Relaxed structures: GaAs0.375P0.625/Al0.6875Ga0.3125As on GaAs(001)

Each layer is strained to the substrate's lattice, and an alloy is one quasirandom cell.

A superlattice of the two layers (Al18As35Ga30P13), relaxed in r2SCAN:
96
Lattice="7.9917 0 0 0 7.9917 0 0 0 33.1941" pbc="T T T"
Ga 7.941 0.001 0.638
Ga 7.941 3.995 0.636
Ga 4.047 4.01 0.656
Ga 4.047 7.978 0.656
As 1.99 4.003 2.001
P 6.003 4.003 2.01
As 1.99 7.985 2.002
P 6.002 7.985 2.01
Ga 5.997 1.998 3.316
Ga 6.037 5.994 3.348
Ga 1.996 1.998 3.385
Ga 1.952 5.994 3.413
As 4.007 5.994 4.747
P 7.978 5.994 4.736
As 4.011 1.998 4.754
As 7.978 1.998 4.753
Ga 7.986 4.05 6.104
Ga 7.986 7.937 6.104
Ga 4.001 4 6.155
Ga 4.001 7.988 6.155
P 1.982 4.01 7.44
P 6.009 4.011 7.436
P 1.982 7.978 7.44
P 6.009 7.976 7.437
Ga 1.945 1.998 8.738
Ga 6.046 1.998 8.712
Ga 1.994 5.994 8.778
Ga 5.998 5.994 8.759
As 4.01 1.998 10.081
P 7.976 1.998 10.082
P 4.011 5.994 10.077
P 7.978 5.994 10.08
Ga 4.045 4.05 11.433
Ga 7.946 3.999 11.391
Ga 4.045 7.938 11.433
Ga 7.946 7.989 11.389
As 1.986 4.012 12.768
P 6.01 4.011 12.769
As 1.984 7.975 12.766
P 6.011 7.976 12.768
Ga 1.996 1.996 14.136
Ga 5.997 1.996 14.062
Ga 6.048 5.995 14.114
Ga 1.94 5.995 14.19
As 4.015 2.001 15.507
As 7.972 1.998 15.512
As 4.013 5.991 15.507
P 7.971 5.994 15.528
Al 4.007 3.999 16.917
Al 7.979 4.035 16.879
Ga 4.007 7.989 16.907
Al 7.979 7.952 16.878
As 1.988 4.003 18.296
As 6.003 4.002 18.32
As 1.988 7.985 18.298
As 6.003 7.985 18.322
Al 1.991 1.999 19.706
Al 6.002 1.999 19.721
Al 1.999 5.993 19.719
Al 5.993 5.993 19.733
As 0.004 1.997 21.136
As 3.992 1.994 21.12
As 0.003 5.996 21.137
As 3.993 5.997 21.134
Al 0.003 -0.001 22.549
Al 3.993 0.002 22.546
Al 0.004 3.997 22.543
Ga 3.995 3.994 22.543
As 1.999 0.003 23.955
As 5.993 0.001 23.953
As 1.998 3.991 23.957
As 5.995 3.995 23.954
Al 1.999 1.995 25.368
Ga 5.992 1.997 25.37
Ga 2 5.994 25.363
Ga 5.992 5.995 25.368
As 0.006 2 26.78
As 3.991 2.001 26.781
As 0.003 5.993 26.783
As 3.993 5.99 26.781
Al 0.004 0.003 28.188
Ga 3.993 -0.001 28.187
Al 0.004 3.994 28.192
Al 3.993 3.994 28.196
As 1.997 0.003 29.618
As 5.996 0.002 29.594
As 1.999 3.993 29.619
As 5.994 3.995 29.595
Al 2.007 1.998 31.041
Al 5.984 1.998 31.006
Al 1.999 5.994 31.03
Al 5.993 5.994 30.997
As 4.014 1.998 32.445
As 7.973 1.997 32.417
As 4.014 5.994 32.421
As 7.974 5.995 32.418
